Relaxed structures from a DFT study of Al on Si's site next to interstitial Fe in Si (Fd-3m)

They can include metastable forms, forms that only their symmetry keeps from distorting, and reference structures, such as a clean host or a free molecule. Many lattices were held, and may come from another functional. Learned potentials proposed many of the starting structures, and made any amorphous part.

A supercell with the defect (1 Al, 1 Fe and 215 Si atoms, charge +1, net moment 4 μB), relaxed in HSE06:
217
Lattice="16.3327 0 0 0 0 16.3327 0 -16.3327 0" pbc="T T T"
Si 0.678 -15.656 0.688
Si 6.125 -15.653 0.689
Si 11.567 -15.653 0.685
Si 3.403 -12.931 0.687
Si 8.856 -12.924 0.688
Si 14.289 -12.931 0.682
Si 0.679 -10.208 0.682
Si 6.128 -10.201 0.685
Si 11.57 -10.206 0.679
Si 3.402 -7.488 0.684
Si 8.848 -7.486 0.681
Si 14.289 -7.486 0.679
Si 0.675 -4.772 0.689
Si 6.125 -4.768 0.685
Si 11.569 -4.764 0.681
Si 3.4 -2.049 0.693
Si 8.849 -2.043 0.684
Si 14.29 -2.045 0.683
Si 4.764 -14.29 2.046
Si 10.207 -14.292 2.041
Si 15.651 -14.289 2.044
Si 2.04 -11.567 2.043
Si 7.486 -11.567 2.042
Si 12.929 -11.566 2.038
Si 4.763 -8.847 2.045
Si 10.209 -8.846 2.041
Si 15.651 -8.844 2.039
Si 2.042 -6.123 2.04
Si 7.488 -6.127 2.043
Si 12.93 -6.124 2.041
Si 4.768 -3.407 2.047
Si 10.211 -3.403 2.043
Si 15.651 -3.402 2.044
Si 2.041 -0.681 2.047
Si 7.489 -0.683 2.044
Si 12.933 -0.68 2.042
Si 3.402 -15.652 3.405
Si 8.849 -15.652 3.401
Si 14.292 -15.653 3.406
Si 0.679 -12.929 3.403
Si 6.126 -12.927 3.403
Si 11.56 -12.926 3.392
Si 3.402 -10.209 3.405
Si 8.846 -10.206 3.402
Si 14.288 -10.204 3.398
Si 0.677 -7.476 3.393
Si 6.125 -7.487 3.404
Si 11.569 -7.485 3.402
Si 3.402 -4.767 3.405
Si 8.849 -4.765 3.402
Si 14.289 -4.763 3.403
Si 0.678 -2.043 3.406
Si 6.126 -2.043 3.404
Si 11.572 -2.042 3.401
Si 12.912 -14.29 4.745
Si 2.042 -8.827 4.744
Si 2.041 -14.29 4.763
Si 7.493 -14.287 4.757
Si 4.764 -11.572 4.767
Si 10.207 -11.566 4.76
Si 15.649 -11.563 4.756
Si 7.485 -8.847 4.763
Si 12.93 -8.844 4.761
Si 4.763 -6.128 4.763
Si 10.209 -6.124 4.763
Si 15.651 -6.122 4.761
Si 2.039 -3.406 4.761
Si 7.488 -3.403 4.761
Si 12.931 -3.401 4.763
Si 4.764 -0.68 4.762
Si 10.213 -0.679 4.759
Si 15.656 -0.679 4.77
Si 11.569 -15.652 6.125
Si 0.685 -15.646 6.132
Si 6.13 -15.648 6.111
Si 3.399 -12.934 6.128
Si 8.849 -12.928 6.122
Si 14.26 -12.925 6.093
Si 0.677 -10.176 6.093
Si 6.124 -10.208 6.125
Si 11.565 -10.204 6.12
Si 3.402 -7.488 6.126
Si 8.846 -7.486 6.122
Si 14.288 -7.481 6.121
Si 0.679 -4.765 6.125
Si 6.129 -4.768 6.118
Si 11.57 -4.763 6.122
Si 3.399 -2.042 6.117
Si 8.857 -2.045 6.115
Si 14.291 -2.04 6.126
Si 15.61 -14.283 7.444
Si 2.04 -11.523 7.439
Si 4.78 -14.293 7.485
Si 10.211 -14.286 7.484
Si 7.492 -11.564 7.481
Si 12.925 -11.562 7.479
Si 4.764 -8.851 7.489
Si 10.207 -8.843 7.482
Si 15.649 -8.839 7.48
Si 2.04 -6.127 7.483
Si 7.486 -6.125 7.484
Si 12.929 -6.122 7.483
Si 4.753 -3.414 7.472
Si 10.212 -3.401 7.484
Si 15.65 -3.405 7.484
Si 2.046 -0.688 7.494
Si 7.506 -0.665 7.465
Si 12.933 -0.678 7.487
Si 0.559 -12.797 8.714
Si 3.449 -15.684 8.837
Si 8.855 -15.652 8.848
Si 14.293 -15.648 8.848
Si 6.13 -12.924 8.841
Si 11.571 -12.927 8.844
Si 8.849 -10.206 8.845
Si 14.26 -10.176 8.841
Si 0.679 -7.487 8.846
Si 6.125 -7.486 8.844
Si 11.56 -7.476 8.843
Si 3.403 -4.77 8.848
Si 8.856 -4.771 8.841
Si 14.289 -4.765 8.848
Si 6.194 -2.096 8.792
Si 0.673 -2.043 8.846
Si 11.572 -2.042 8.846
Si 3.398 -10.211 8.851
Al 1.875 -14.187 10.104
Si 7.489 -14.282 10.198
Si 12.93 -14.289 10.206
Si 4.78 -11.568 10.21
Si 10.211 -11.567 10.203
Si 15.609 -11.527 10.2
Si 2.041 -8.847 10.207
Si 7.493 -8.84 10.204
Si 12.912 -8.828 10.207
Si 4.764 -6.129 10.207
Si 10.207 -6.123 10.209
Si 15.651 -6.127 10.206
Si 2.028 -3.413 10.197
Si 7.508 -3.423 10.218
Si 12.924 -3.41 10.208
Si 4.833 -0.782 10.176
Si 10.214 -0.681 10.208
Si 15.641 -0.697 10.211
Fe 3.432 -15.521 11.438
Si 0.638 -15.693 11.609
Si 6.153 -15.659 11.576
Si 11.572 -15.652 11.569
Si 3.449 -12.921 11.601
Si 8.855 -12.932 11.569
Si 14.293 -12.932 11.565
Si 0.685 -10.215 11.563
Si 6.13 -10.194 11.564
Si 11.569 -10.208 11.569
Si 3.402 -7.488 11.569
Si 8.849 -7.485 11.569
Si 14.292 -7.489 11.57
Si 0.678 -4.771 11.573
Si 6.125 -4.772 11.569
Si 11.567 -4.768 11.57
Si 3.406 -2.083 11.571
Si 14.278 -2.05 11.568
Si 8.857 -2.044 11.569
Si 10.214 -14.291 12.93
Si 15.641 -14.294 12.946
Si 2.046 -11.578 12.937
Si 12.933 -11.57 12.927
Si 7.506 -11.548 12.914
Si 15.657 -8.853 12.928
Si 4.764 -8.845 12.93
Si 10.214 -8.842 12.928
Si 2.041 -6.13 12.931
Si 7.489 -6.128 12.932
Si 12.934 -6.125 12.93
Si 4.775 -3.417 12.948
Si 10.212 -3.406 12.934
Si 15.647 -3.407 12.925
Si 7.495 -0.697 12.947
Si 12.929 -0.681 12.931
Si 4.833 -14.258 13.032
Si 2.014 -0.717 12.966
Si 3.406 -15.654 14.332
Si 8.856 -15.652 14.293
Si 14.278 -15.651 14.3
Si 0.673 -12.93 14.293
Si 6.194 -12.875 14.347
Si 11.572 -12.929 14.292
Si 3.399 -10.201 14.291
Si 8.857 -10.199 14.295
Si 14.291 -10.209 14.29
Si 0.678 -7.489 14.292
Si 6.126 -7.487 14.292
Si 11.572 -7.484 14.292
Si 3.4 -4.776 14.298
Si 8.849 -4.767 14.293
Si 14.29 -4.766 14.294
Si 0.667 -2.082 14.332
Si 6.13 -2.053 14.303
Si 11.57 -2.043 14.293
Si 12.931 -8.847 15.65
Si 2.028 -14.281 15.662
Si 7.508 -14.302 15.673
Si 12.924 -14.291 15.66
Si 4.753 -11.555 15.664
Si 10.212 -11.567 15.651
Si 15.649 -11.567 15.655
Si 2.039 -8.844 15.656
Si 7.488 -8.845 15.652
Si 4.768 -6.131 15.657
Si 10.211 -6.126 15.653
Si 15.651 -6.127 15.652
Si 2.049 -3.423 15.672
Si 7.493 -3.412 15.661
Si 12.931 -3.403 15.653
Si 4.775 -0.698 15.667
Si 10.212 -0.685 15.656
Si 15.647 -0.676 15.657
